Relaxed structures from a DFT study of a Si dangling bond (backed by two Si and one O) near the interface of HfO2/SiO2 on Si(001)

They can include metastable forms and reference structures, such as a clean host or a free molecule. Learned potentials proposed many of the starting structures, and made any amorphous part.

A reaction's end (H5Hf33O130Si122, charge -1), relaxed in HSE06:
290
Lattice="10.8885 0 0 0 10.8885 0 1.0762 -0.3654 37.9438" pbc="T T T"
O 3.062 8.226 0.069
Si 1.572 1.485 0.172
O 8.394 8.011 0.232
Si 3.989 3.645 0.263
Si 9.494 9.206 0.312
Si 2.034 7.013 0.413
Si 7.237 6.909 0.527
Si 7.522 1.749 0.582
Si 9.222 3.482 0.631
Si 4.116 9.381 0.583
Si 0.29 8.104 1.599
Si 5.673 2.679 1.688
Si 3.012 5.308 1.678
Si 8.473 10.827 1.723
Si 2.882 0.066 1.799
Si 0.176 2.538 1.752
Si 8.341 5.295 1.812
Si 5.666 8.103 1.786
Si 1.575 3.977 3.026
Si 9.831 6.703 3.008
Si 4.375 1.271 3.102
Si 4.36 6.653 3.105
Si 1.611 9.45 3.067
Si 7.075 9.468 3.085
Si 9.822 1.189 3.18
Si 6.954 4.01 3.164
Si 2.979 2.648 4.403
Si 8.394 2.607 4.43
Si 0.262 5.352 4.411
Si 2.956 8.049 4.399
Si 8.459 8.07 4.39
Si 5.673 5.364 4.544
Si 0.287 10.739 4.512
Si 5.723 10.813 4.461
Si 1.638 1.284 5.796
Si 7.062 1.272 5.822
Si 4.285 3.993 5.828
Si 9.769 3.996 5.769
Si 1.609 6.71 5.781
Si 7.089 6.745 5.805
Si 4.326 9.429 5.771
Si 9.777 9.406 5.82
Si 0.252 2.643 7.138
Si 5.682 2.637 7.145
Si 2.951 5.378 7.161
Si 8.429 5.358 7.157
Si 0.254 8.05 7.157
Si 5.704 8.099 7.151
Si 2.988 10.809 7.154
Si 8.425 10.796 7.15
Si 4.351 1.287 8.521
Si 9.771 1.279 8.498
Si 1.597 4.025 8.505
Si 7.038 3.997 8.5
Si 4.334 6.725 8.506
Si 9.78 6.718 8.534
Si 1.61 9.433 8.494
Si 7.067 9.462 8.515
Si 2.995 2.696 9.839
Si 11.109 10.779 9.834
Si 5.731 -0.055 9.872
Si 8.388 2.627 9.855
Si 5.69 5.362 9.864
Si 11.135 5.362 9.888
Si 2.993 8.103 9.862
Si 8.41 8.094 9.879
Si 1.605 1.295 11.079
Si 9.719 4.01 11.197
Si 1.622 6.747 11.217
Si 7.025 6.739 11.221
Si 4.389 9.465 11.202
Si 7.062 1.285 11.288
Si 4.354 4.026 11.271
Si 9.747 9.459 11.266
Si 3.011 0.016 12.414
Si 11.097 2.579 12.425
Si 3.006 5.447 12.599
Si 8.376 5.393 12.572
Si 5.717 8.112 12.624
Si 11.15 8.103 12.579
Si 8.369 -0.111 12.69
Si 5.715 2.658 12.658
Si 1.563 3.975 13.693
Si 1.703 9.541 13.752
Si 4.318 1.25 13.94
Si 9.815 1.26 13.925
Si 9.765 6.752 13.927
Si 7.044 4.062 14.023
Si 4.287 6.862 14.043
Si 7.036 9.413 14.141
Si 2.655 2.463 15.058
Si 10.97 5.116 15.053
Si 0.594 0.132 15.155
Si 8.758 2.912 15.178
Si 3.316 8.72 15.225
Si 5.136 10.333 15.233
Si 5.888 5.718 15.301
Si 8.274 7.79 15.449
O 1.602 1.337 15.598
O 9.878 4.021 15.662
O 7.101 6.705 15.768
H 0.869 5.735 16.142
O 3.057 3.296 16.398
O 8.202 2.158 16.519
H 5.421 -0.139 16.637
O 11.241 10.211 16.566
O 5.13 5.38 16.706
O 2.541 8.631 16.706
O 8.944 8.074 16.935
Si 1.327 9.338 17.539
Si 2.602 3.365 17.944
O 6.505 3.551 17.883
Si 7.883 2.714 18
O 10.057 5.908 17.985
O 1.089 3.976 18.089
Si 5.33 4.634 18.112
Si 9.818 7.499 18.181
O 11.262 8.223 18.221
O 9.242 3.472 18.492
O 2.675 1.885 18.562
O 3.847 4.183 18.618
Si 10.519 4.493 18.642
O 1.982 10.247 18.71
O 7.46 1.516 18.973
O 5.945 5.565 19.285
Si 2.067 0.757 19.524
O 9.043 7.76 19.613
O 11.451 1.268 19.886
O 6.659 10.102 19.984
O 10.72 4.748 20.213
Si 7.53 0.568 20.26
O 9.123 0.281 20.454
Si 6.375 5.217 20.806
O 2.926 0.616 20.878
Si 10.388 1.058 21.056
O 7.815 4.567 21.098
Si 9.206 8.017 21.208
Hf 5.987 8.832 21.313
O 5.267 4.201 21.448
O 6.366 6.696 21.49
O 7.071 1.237 21.645
O 10.359 8.983 21.606
O 3.24 5.808 21.674
Hf 9.711 4.499 21.824
O 4.133 8.277 21.849
O 10.032 2.447 21.89
O 7.857 8.585 22.022
O 9.321 6.609 22.061
O 2.842 3.197 22.179
Si 3.876 4.418 22.203
O 1.545 7.746 22.162
O 11.037 0.318 22.343
Si 3.01 7.242 22.369
O 5.404 10.306 22.586
Hf 3.131 1.085 22.787
O 11.268 4.849 23.149
Hf 0.69 9.283 23.133
Hf 7.578 6.685 23.314
O 2.587 10.003 23.289
Hf 6.572 0.898 23.534
O 4.888 1.993 23.573
O 1.575 1.869 23.724
O 6.461 5.069 23.821
O 3.829 4.655 23.855
O 8.847 4.92 23.944
Hf 10.429 1.593 23.956
O 8.399 2.039 24
O 3.35 7.273 24.041
O 5.874 7.672 24.016
Hf 4.435 9.254 24.139
Hf 1.831 3.881 24.182
O 10.626 -0.224 24.738
Hf 10.416 6.091 24.726
O 11.453 7.888 24.667
O 8.717 7.5 24.77
O 6.208 10.214 24.905
Hf 7.488 3.667 25.011
Hf 5.034 5.982 24.984
O 3.703 0.392 25.061
O 10.996 3.116 25.259
O 6.568 1.739 25.528
O 1.367 5.543 25.451
Hf 4.529 2.253 25.706
O 2.706 3.063 25.895
O 5.575 4.071 25.922
Hf 2.147 7.375 26.018
O 3.699 8.835 26.032
O 6.68 6.346 26.317
O 3.747 6.088 26.503
O 8.593 9.834 26.52
O 9.779 6.071 26.596
Hf 6.813 -0.172 26.768
O 1.446 0.832 26.848
Hf 8.294 7.65 26.777
Hf 10.514 10.487 26.798
O 7.976 3.831 26.9
O 1.278 9.186 26.876
Hf 3.007 10.534 26.918
O 9.915 1.517 27.05
Hf 0.929 2.771 27.172
O 4.685 0.964 27.341
O 6.486 8.901 27.57
Hf 6.505 4.997 27.892
O 9.973 8.013 28.007
O 1.94 6.97 28.067
O 7.252 1.218 28.186
O 10.381 3.989 28.179
O 2.234 3.857 28.317
Hf 8.866 2.579 28.382
O 4.901 3.763 28.456
Hf 3.377 5.533 28.496
O 8.018 6.259 28.521
Hf 9.951 5.933 28.746
O 5.208 6.476 28.843
O 2.768 9.802 28.883
O 10.615 10.398 28.87
Hf 0.829 8.584 28.984
Hf 5.586 1.964 29.205
O 0.914 1.941 29.332
O 7.291 3.552 29.398
Hf 5.74 8.416 29.398
O 5.396 10.578 29.66
O 3.715 1.597 29.882
O 11.06 7.014 30.104
Hf 2.335 3.048 30.206
O 9.273 1.968 30.263
O 2.888 5.175 30.374
O 7.353 8.268 30.368
Hf 3.601 10.465 30.542
Hf 10.884 0.563 30.578
O 9.523 4.771 30.678
O 4.394 8.58 30.907
O 0.888 9.436 30.886
O 5.831 2.601 31.223
Hf 7.908 3.333 31.408
O 1.925 0.938 31.587
O 1.017 3.773 31.631
Si 10.544 4.604 31.908
Si 7.691 8.472 31.934
O 3.478 3.461 32.074
O 7.054 5.022 32.082
O 9.862 0.157 32.249
O 9.153 7.915 32.183
Hf 11.142 7.955 32.162
O 2.372 7.295 32.26
O 7.449 10.02 32.29
Si 4.813 2.678 32.503
Hf 2.486 5.268 32.464
O 7.79 1.76 32.583
O 11.213 5.893 32.596
O 3.163 9.927 32.71
O 4.239 1.179 32.811
O 6.485 7.672 32.757
Si 8.394 0.31 32.902
O 4.701 6.042 32.934
Si 2.714 0.572 32.995
O 9.651 3.714 32.97
Hf 4.023 8.042 32.981
Si 6.346 6.024 33.099
O 5.471 3.369 33.818
O 11.141 8.768 33.959
O 1.894 0.929 34.295
O 2.445 5.299 34.409
O 8.267 0.121 34.517
O 7.115 5.936 34.529
Si 9.921 3.54 34.637
O 11.48 3.092 34.819
O 3.385 7.709 34.824
O 8.785 2.557 35.182
O 3.491 2.651 35.18
O 9.556 4.99 35.211
Si 1.909 2.205 35.34
Si 5.113 2.827 35.346
O 9.21 7.528 35.269
O 6.203 1.597 35.449
Si 10.717 8.172 35.396
Si 7.815 1.293 35.535
Si 8.425 6.129 35.489
Si 2.429 6.532 35.454
O 11.793 7.009 35.708
O 5.435 3.756 36.642
O 10.795 9.211 36.661
O 1.681 1.85 36.853
O 2.872 5.96 36.898
O 8.162 0.846 37.03
O 7.851 6.001 36.993
H 10.631 3.573 37.208
H 5.842 9.585 37.309
H 2.564 -0.197 37.402
O 4.021 2.064 37.913

A reaction's end (H5Hf33O130Si122, charge -1), relaxed in HSE06:
290
Lattice="10.8885 0 0 0 10.8885 0 1.0762 -0.3654 37.9438" pbc="T T T"
Si 4.153 9.456 0.039
O 2.831 2.726 0.169
O 8.31 8.093 0.225
Si 4.012 3.84 0.318
Si 9.446 9.249 0.297
Si 1.988 7.053 0.39
Si 1.605 1.684 0.455
Si 7.144 6.999 0.534
Si 7.496 1.795 0.607
Si 9.156 3.573 0.651
Si 2.885 10.857 1.545
Si 0.23 8.137 1.571
Si 8.458 0.003 1.736
Si 5.648 2.762 1.681
Si 3.016 5.466 1.733
Si 5.529 8.276 1.657
Si 8.268 5.392 1.814
Si 0.094 2.745 1.861
Si 4.226 1.342 2.96
Si 9.759 6.789 3.008
Si 1.538 9.548 2.979
Si 6.983 9.54 3.022
Si 1.545 4.152 3.071
Si 4.353 6.83 3.1
Si 9.766 1.285 3.2
Si 6.902 4.097 3.171
Si 5.606 0.016 4.366
Si 2.913 2.726 4.365
Si 8.329 2.697 4.44
Si 0.195 5.482 4.438
Si 2.898 8.185 4.364
Si 8.372 8.166 4.359
Si 5.614 5.472 4.526
Si 0.246 10.822 4.484
Si 1.586 1.366 5.778
Si 6.954 1.351 5.771
Si 4.229 4.077 5.792
Si 9.714 4.085 5.771
Si 1.554 6.846 5.768
Si 7.036 6.831 5.797
Si 4.264 9.535 5.75
Si 9.712 9.493 5.784
Si 2.933 0.012 7.147
Si 8.34 -0.008 7.103
Si 5.616 2.724 7.125
Si 11.084 2.721 7.123
Si 2.888 5.469 7.123
Si 5.641 8.187 7.127
Si 11.074 8.154 7.149
Si 8.372 5.446 7.154
Si 4.295 1.374 8.513
Si 9.695 1.356 8.464
Si 1.542 4.112 8.481
Si 6.979 4.076 8.485
Si 4.273 6.806 8.48
Si 9.726 6.804 8.526
Si 1.551 9.524 8.485
Si 7.006 9.543 8.494
Si 11.037 -0.025 9.815
Si 8.328 2.703 9.84
Si 2.935 2.781 9.824
Si 5.628 5.441 9.846
Si 2.932 8.178 9.845
Si 5.674 0.021 9.859
Si 11.08 5.439 9.874
Si 8.349 8.174 9.865
Si 1.542 1.376 11.059
Si 9.665 4.081 11.184
Si 1.567 6.819 11.207
Si 6.968 6.812 11.207
Si 4.334 9.532 11.19
Si 7.008 1.355 11.276
Si 4.297 4.103 11.259
Si 9.688 9.534 11.253
Si 2.947 0.085 12.39
Si 11.042 2.652 12.419
Si 5.657 2.728 12.644
Si 2.949 5.515 12.594
Si 8.319 5.46 12.559
Si 5.663 8.177 12.62
Si 11.091 8.172 12.566
Si 8.312 -0.043 12.683
Si 1.512 4.039 13.695
Si 1.651 9.605 13.736
Si 4.26 1.311 13.918
Si 9.766 1.322 13.916
Si 9.711 6.815 13.917
Si 6.994 4.121 14.013
Si 4.239 6.916 14.042
Si 6.987 9.475 14.141
Si 10.913 5.177 15.049
Si 2.605 2.518 15.054
Si 0.544 0.187 15.15
Si 8.706 2.967 15.173
Si 3.266 8.776 15.206
Si 5.08 10.397 15.217
Si 5.841 5.766 15.305
Si 8.226 7.845 15.454
O 1.549 1.394 15.593
O 9.819 4.083 15.656
O 7.047 6.766 15.762
H 0.805 5.797 16.142
O 3.025 3.329 16.401
O 8.157 2.201 16.512
H 5.353 -0.066 16.62
O 11.194 10.26 16.56
O 5.117 5.401 16.721
O 2.487 8.671 16.683
O 8.898 8.097 16.947
Si 1.28 9.378 17.526
Si 2.57 3.393 17.948
O 6.458 3.543 17.916
Si 7.851 2.726 18.007
O 10.03 5.935 18.005
O 1.054 4 18.086
Si 5.302 4.649 18.125
Si 9.782 7.524 18.189
O 11.218 8.264 18.214
O 9.208 3.495 18.489
O 2.647 1.916 18.573
O 3.811 4.215 18.624
Si 10.487 4.512 18.649
O 1.954 10.275 18.695
O 7.465 1.511 18.976
O 5.927 5.57 19.304
Si 2.049 0.774 19.526
O 9.016 7.773 19.63
O 11.435 1.276 19.904
O 6.653 10.094 19.992
O 10.696 4.742 20.223
Si 7.521 0.563 20.267
O 9.112 0.27 20.473
Si 6.367 5.202 20.82
O 2.916 0.613 20.874
Si 10.378 1.045 21.075
O 7.807 4.547 21.105
Si 9.19 8.004 21.228
Hf 5.986 8.814 21.316
O 5.261 4.182 21.459
O 6.364 6.676 21.514
O 10.349 8.959 21.631
O 7.056 1.229 21.653
O 3.235 5.785 21.689
Hf 9.702 4.481 21.841
O 10.024 2.43 21.915
O 4.139 8.251 21.884
O 7.844 8.573 22.047
O 9.303 6.59 22.073
O 2.839 3.174 22.193
Si 3.872 4.396 22.217
O 1.547 7.728 22.17
O 11.032 0.296 22.355
Si 3.008 7.216 22.389
O 5.406 10.278 22.596
Hf 3.124 1.06 22.789
Hf 0.688 9.257 23.149
O 11.265 4.822 23.167
Hf 7.57 6.657 23.34
O 2.585 9.983 23.296
Hf 6.568 0.87 23.545
O 4.878 1.956 23.59
O 1.575 1.84 23.738
O 6.461 5.034 23.843
O 3.827 4.629 23.869
Hf 10.427 1.565 23.974
O 8.396 2.005 24.02
O 8.844 4.888 23.961
O 3.343 7.241 24.059
O 5.872 7.633 24.057
Hf 4.434 9.222 24.15
Hf 1.831 3.851 24.2
O 11.45 7.849 24.679
Hf 10.412 6.053 24.752
O 8.715 7.458 24.802
O 10.63 10.633 24.753
O 6.213 10.178 24.914
Hf 7.485 3.631 25.036
Hf 5.035 5.942 25.011
O 3.705 0.347 25.085
O 10.997 3.083 25.281
O 6.564 1.701 25.542
O 1.367 5.506 25.471
Hf 4.527 2.206 25.729
O 2.705 3.025 25.91
O 5.571 4.028 25.945
Hf 2.148 7.336 26.031
O 3.701 8.794 26.044
O 6.688 6.289 26.351
O 3.746 6.048 26.523
O 8.6 9.783 26.543
O 9.78 6.018 26.626
Hf 6.816 -0.228 26.78
Hf 8.294 7.597 26.809
Hf 10.52 10.447 26.813
O 1.453 0.79 26.874
O 7.974 3.776 26.928
O 1.275 9.14 26.89
Hf 3.013 10.487 26.939
O 9.921 1.474 27.063
Hf 0.932 2.728 27.193
O 4.686 0.914 27.363
O 6.491 8.848 27.589
Hf 6.505 4.94 27.926
O 9.968 7.951 28.043
O 1.942 6.923 28.08
O 7.253 1.161 28.2
O 10.377 3.936 28.218
O 2.237 3.809 28.337
Hf 8.864 2.519 28.402
O 4.906 3.702 28.49
Hf 3.376 5.489 28.516
O 8.021 6.194 28.566
Hf 9.954 5.877 28.78
O 5.213 6.424 28.868
O 2.781 9.727 28.895
O 10.619 10.346 28.884
Hf 0.83 8.528 28.998
Hf 5.587 1.895 29.235
O 0.918 1.893 29.362
O 7.297 3.488 29.432
Hf 5.758 8.365 29.43
O 5.397 10.519 29.676
O 3.716 1.53 29.912
O 11.079 6.952 30.122
Hf 2.347 2.998 30.229
O 9.269 1.89 30.28
O 2.889 5.131 30.39
O 7.386 8.247 30.38
Hf 10.89 0.508 30.6
Hf 3.598 10.389 30.56
O 9.545 4.674 30.778
O 0.91 9.384 30.893
O 4.432 8.527 30.952
O 5.851 2.499 31.265
Hf 7.93 3.258 31.429
O 1.92 0.89 31.614
O 1.064 3.714 31.682
Si 7.737 8.415 31.949
Si 10.587 4.523 31.996
O 3.518 3.417 32.068
O 7.055 4.921 32.111
O 9.201 7.862 32.178
Hf 11.192 7.894 32.18
O 9.887 0.113 32.291
O 2.416 7.249 32.298
O 7.485 9.955 32.343
Si 4.82 2.606 32.532
Hf 2.535 5.228 32.489
O 7.822 1.711 32.635
O 11.254 5.841 32.629
O 3.146 9.858 32.703
O 6.546 7.584 32.756
O 4.224 1.122 32.864
Si 8.421 0.257 32.951
Si 2.706 0.496 33.01
O 4.733 5.994 32.984
O 9.776 3.617 33.102
Si 6.384 5.952 33.123
Hf 4.072 8.005 33.055
O 5.415 3.301 33.873
O 11.165 8.728 33.966
H 5.503 9.62 34.216
O 1.893 0.802 34.327
O 2.427 5.201 34.438
O 7.178 5.84 34.535
O 8.268 0.08 34.566
Si 9.981 3.449 34.772
O 3.377 7.604 34.858
H 5.231 9.327 34.862
O 11.502 2.892 35.115
O 3.478 2.516 35.345
O 8.782 2.512 35.257
O 9.616 4.918 35.316
O 9.234 7.465 35.259
Si 5.101 2.78 35.409
Si 10.727 8.135 35.398
O 6.202 1.57 35.523
Si 1.944 1.951 35.488
Si 8.465 6.064 35.52
Si 2.407 6.436 35.482
Si 7.811 1.247 35.59
O 11.788 6.965 35.727
O 10.79 9.203 36.641
O 5.421 3.779 36.651
O 1.86 1.25 36.935
O 2.811 5.865 36.94
O 7.843 5.997 37.007
O 8.165 0.811 37.084
H 10.687 3.61 37.248
O 4.037 7.89 37.894
